Relaxed surfaces of Sm3Cu4Sn4 (Immm)

Miller indices refer to the conventional cell with roughly a = 4.5 Å, b = 7.0 Å, c = 14.8 Å. A slab's termination, or an adsorbate's site, needn't be the most stable one. Unless it was free, the lattice is the bulk crystal's, which may come from another functional.

A (011) slab (8 Cu, 6 Sm and 8 Sn atoms), relaxed in RPBE:
22
Lattice="4.5873 0 0 2.2936 8.3377 0 0 0 26.6027" pbc="T T F"
Sn 2.294 1.944 7.821
Sm 2.294 8.045 7.991
Cu 2.294 4.479 8.508
Sn 4.587 5.995 8.822
Sm 4.587 2.953 9.921
Cu 2.294 0.253 9.985
Cu 2.294 6.053 10.382
Sn 4.587 0.125 11.526
Sn 2.294 3.922 11.98
Cu 2.294 1.293 12.364
Sm 4.587 6.336 12.489
Sm 4.587 2.714 14.114
Cu 2.294 7.757 14.239
Sn 2.294 5.128 14.623
Sn 2.294 0.588 15.076
Cu 2.294 2.997 16.221
Cu 4.587 0.459 16.617
Sm 4.587 6.097 16.682
Sn 4.587 3.055 17.781
Cu 2.294 4.571 18.095
Sm 2.294 1.005 18.612
Sn 2.294 7.106 18.782

A (011) slab with H added as an adsorbate (16 Cu, 1 H, 12 Sm and 16 Sn atoms), relaxed in RPBE with the first 22 atoms held:
45
Lattice="2.2936 8.3377 0 -9.1745 0 0 0 0 26.6027" pbc="T T F"
Sn -6.881 1.944 6.571
Sn -2.294 1.944 6.571
Sm -6.881 8.045 6.741
Sm -2.294 8.045 6.741
Cu -6.881 4.479 7.258
Cu -2.294 4.479 7.258
Sn -4.587 5.995 7.572
Sn 0 5.995 7.572
Cu -6.881 0.253 8.735
Cu -2.294 0.253 8.735
Sm -4.587 2.953 8.671
Sm 0 2.953 8.671
Cu -6.881 6.053 9.132
Cu -2.294 6.053 9.132
Sn -4.587 0.125 10.276
Sn 0 0.125 10.276
Sn -6.881 3.922 10.73
Sn -2.294 3.922 10.73
Cu -6.881 1.293 11.114
Cu -2.294 1.293 11.114
Sm -4.587 6.336 11.239
Sm 0 6.336 11.239
Sm -4.586 2.727 12.864
Sm -0.003 2.719 12.863
Cu -6.881 7.761 12.992
Cu -2.292 7.764 12.987
Sn -6.898 5.127 13.365
Sn -2.284 5.136 13.367
Sn -6.878 0.595 13.822
Sn -2.287 0.596 13.835
Cu -6.878 3.006 14.971
Cu -2.296 3.01 14.968
Cu -4.587 0.446 15.364
Cu 0.025 0.421 15.389
Sm -4.602 6.08 15.37
Sm 0.01 6.103 15.441
Sn -4.579 3.053 16.522
Sn -0.005 3.052 16.535
Cu -2.294 4.577 16.837
Cu -6.866 4.544 16.869
Sm -2.297 0.982 17.331
Sm -6.883 1.03 17.354
Sn -2.378 7.104 17.521
H 0.368 7.135 17.476
Sn -6.774 7.067 17.619

A (011) slab with H added as an adsorbate (16 Cu, 1 H, 12 Sm and 16 Sn atoms), relaxed in RPBE with the first 22 atoms held:
45
Lattice="2.2936 8.3377 0 -9.1745 0 0 0 0 26.6027" pbc="T T F"
Sn -6.881 1.944 6.571
Sn -2.294 1.944 6.571
Sm -6.881 8.045 6.741
Sm -2.294 8.045 6.741
Cu -6.881 4.479 7.258
Cu -2.294 4.479 7.258
Sn -4.587 5.995 7.572
Sn 0 5.995 7.572
Cu -6.881 0.253 8.735
Cu -2.294 0.253 8.735
Sm -4.587 2.953 8.671
Sm 0 2.953 8.671
Cu -6.881 6.053 9.132
Cu -2.294 6.053 9.132
Sn -4.587 0.125 10.276
Sn 0 0.125 10.276
Sn -6.881 3.922 10.73
Sn -2.294 3.922 10.73
Cu -6.881 1.293 11.114
Cu -2.294 1.293 11.114
Sm -4.587 6.336 11.239
Sm 0 6.336 11.239
Sm -4.588 2.716 12.858
Sm -0.004 2.716 12.861
Cu -6.88 7.743 12.998
Cu -2.299 7.757 12.994
Sn -6.882 5.107 13.347
Sn -2.291 5.131 13.394
Sn -6.887 0.592 13.816
Sn -2.289 0.584 13.812
Cu -6.886 3.002 14.985
Cu -2.294 2.985 14.981
Cu -4.584 0.552 15.316
Cu -0.003 0.46 15.382
Sm -4.651 6.081 15.389
Sm 0.061 6.073 15.394
Sn 0.004 3.032 16.552
Sn -4.593 3.053 16.573
Cu -2.288 4.469 16.912
Cu -6.885 4.552 16.891
Sn -2.295 7.057 17.29
Sm -6.864 0.99 17.375
Sm -2.316 0.986 17.379
Sn -6.881 7.105 17.534
H -2.291 8.315 18.664

A (011) slab with O added as an adsorbate (16 Cu, 1 O, 12 Sm and 16 Sn atoms), relaxed in RPBE with the first 22 atoms held:
45
Lattice="2.2936 8.3377 0 -9.1745 0 0 0 0 26.6027" pbc="T T F"
Sn -6.881 1.944 6.571
Sn -2.294 1.944 6.571
Sm -6.881 8.045 6.741
Sm -2.294 8.045 6.741
Cu -6.881 4.479 7.258
Cu -2.294 4.479 7.258
Sn -4.587 5.995 7.572
Sn 0 5.995 7.572
Cu -6.881 0.253 8.735
Cu -2.294 0.253 8.735
Sm -4.587 2.953 8.671
Sm 0 2.953 8.671
Cu -6.881 6.053 9.132
Cu -2.294 6.053 9.132
Sn -4.587 0.125 10.276
Sn 0 0.125 10.276
Sn -6.881 3.922 10.73
Sn -2.294 3.922 10.73
Cu -6.881 1.293 11.114
Cu -2.294 1.293 11.114
Sm -4.587 6.336 11.239
Sm 0 6.336 11.239
Sm 0.011 2.678 12.798
Sm -4.598 2.718 12.854
Cu -6.91 7.683 12.969
Cu -2.266 7.679 13.082
Sn -2.274 5.044 13.417
Sn -6.897 5.054 13.475
Sn -6.878 0.513 13.709
Sn -2.294 0.632 13.74
Cu -6.806 2.735 15.046
Cu -2.391 2.914 15.097
Cu 0.014 0.48 15.273
Cu -4.597 0.653 15.384
Sm -4.527 6.179 15.41
Sm -0.069 6.326 15.396
Sn -0.005 3.299 16.32
Cu -6.847 4.613 16.548
Sn -4.589 3.076 16.725
Cu -2.313 4.731 16.79
Sn -6.881 7.021 17.429
Sn -2.299 7.294 17.541
Sm -7.193 1.128 17.611
Sm -1.991 1.142 17.607
O -0.002 2.059 18.165

A (011) slab with O added as an adsorbate (16 Cu, 1 O, 12 Sm and 16 Sn atoms), relaxed in RPBE with the first 22 atoms held:
45
Lattice="2.2936 8.3377 0 -9.1745 0 0 0 0 26.6027" pbc="T T F"
Sn -6.881 1.944 6.571
Sn -2.294 1.944 6.571
Sm -6.881 8.045 6.741
Sm -2.294 8.045 6.741
Cu -6.881 4.479 7.258
Cu -2.294 4.479 7.258
Sn -4.587 5.995 7.572
Sn 0 5.995 7.572
Cu -6.881 0.253 8.735
Cu -2.294 0.253 8.735
Sm -4.587 2.953 8.671
Sm 0 2.953 8.671
Cu -6.881 6.053 9.132
Cu -2.294 6.053 9.132
Sn -4.587 0.125 10.276
Sn 0 0.125 10.276
Sn -6.881 3.922 10.73
Sn -2.294 3.922 10.73
Cu -6.881 1.293 11.114
Cu -2.294 1.293 11.114
Sm -4.587 6.336 11.239
Sm 0 6.336 11.239
Sm -4.579 2.702 12.834
Sm -0.007 2.706 12.835
Cu -6.864 7.725 13.044
Cu -2.32 7.747 12.954
Sn -6.89 5.087 13.342
Sn -2.297 5.112 13.441
Sn -2.29 0.544 13.788
Sn -6.892 0.631 13.812
Cu -2.135 2.902 15.006
Cu -7.017 3.031 15.048
Cu -4.582 0.47 15.272
Cu -0.02 0.535 15.414
Sm 0.112 6.063 15.417
Sm -4.718 6.163 15.37
Sn -4.59 3.098 16.271
Sn 0.023 2.979 16.728
Cu -2.29 4.337 16.964
Cu -6.866 4.6 16.971
Sn -2.299 6.907 17.235
Sm -2.646 0.949 17.636
Sm -6.533 0.963 17.633
Sn -6.885 7.226 17.563
O -4.594 0.324 18.616

A (011) slab with O added as an adsorbate (16 Cu, 1 O, 12 Sm and 16 Sn atoms), relaxed in RPBE with the first 22 atoms held:
45
Lattice="2.2936 8.3377 0 -9.1745 0 0 0 0 26.6027" pbc="T T F"
Sn -6.881 1.944 6.571
Sn -2.294 1.944 6.571
Sm -6.881 8.045 6.741
Sm -2.294 8.045 6.741
Cu -6.881 4.479 7.258
Cu -2.294 4.479 7.258
Sn -4.587 5.995 7.572
Sn 0 5.995 7.572
Cu -6.881 0.253 8.735
Cu -2.294 0.253 8.735
Sm -4.587 2.953 8.671
Sm 0 2.953 8.671
Cu -6.881 6.053 9.132
Cu -2.294 6.053 9.132
Sn -4.587 0.125 10.276
Sn 0 0.125 10.276
Sn -6.881 3.922 10.73
Sn -2.294 3.922 10.73
Cu -6.881 1.293 11.114
Cu -2.294 1.293 11.114
Sm -4.587 6.336 11.239
Sm 0 6.336 11.239
Sm 0.016 2.67 12.743
Sm -4.605 2.693 12.831
Cu -6.944 7.664 13.086
Cu -2.246 7.679 13.086
Sn -2.28 5.041 13.39
Sn -6.899 5.031 13.529
Sn -6.893 0.465 13.666
Sn -2.289 0.667 13.772
Cu -6.708 2.614 15.073
Cu -2.485 2.982 15.117
Cu 0.042 0.601 15.345
Cu -4.628 0.65 15.401
Sm -4.456 6.165 15.445
Sm -0.138 6.325 15.399
Sn 0.002 3.235 16.081
Cu -6.862 4.553 16.476
Sn -4.599 3.054 16.807
Cu -2.275 4.717 16.918
Sn -6.885 6.976 17.284
Sn -2.296 7.351 17.632
Sm -1.853 1.182 17.832
Sm -7.338 1.157 17.876
O -0.019 1.519 18.877

A (011) slab (16 Cu, 12 Sm and 16 Sn atoms), relaxed in RPBE with the first 22 atoms held:
44
Lattice="2.2936 8.3377 0 -9.1745 0 0 0 0 26.6027" pbc="T T F"
Sn -6.881 1.944 6.571
Sn -2.294 1.944 6.571
Sm -6.881 8.045 6.741
Sm -2.294 8.045 6.741
Cu -6.881 4.479 7.258
Cu -2.294 4.479 7.258
Sn -4.587 5.995 7.572
Sn 0 5.995 7.572
Cu -6.881 0.253 8.735
Cu -2.294 0.253 8.735
Sm -4.587 2.953 8.671
Sm 0 2.953 8.671
Cu -6.881 6.053 9.132
Cu -2.294 6.053 9.132
Sn -4.587 0.125 10.276
Sn 0 0.125 10.276
Sn -6.881 3.922 10.73
Sn -2.294 3.922 10.73
Cu -6.881 1.293 11.114
Cu -2.294 1.293 11.114
Sm -4.587 6.336 11.239
Sm 0 6.336 11.239
Sm -4.59 2.717 12.863
Sm -0.003 2.717 12.862
Cu -6.883 7.75 12.997
Cu -2.297 7.75 12.996
Sn -6.881 5.123 13.372
Sn -2.293 5.124 13.373
Sn -6.882 0.585 13.817
Sn -2.295 0.584 13.816
Cu -6.886 2.991 14.97
Cu -2.297 2.988 14.969
Cu -4.587 0.45 15.365
Cu 0.001 0.45 15.365
Sm -4.589 6.095 15.421
Sm 0.001 6.094 15.422
Sn -4.589 3.04 16.514
Sn -0.003 3.039 16.518
Cu -6.882 4.566 16.845
Cu -2.295 4.567 16.839
Sm -6.883 0.989 17.365
Sm -2.298 0.986 17.366
Sn -6.879 7.104 17.528
Sn -2.292 7.101 17.526
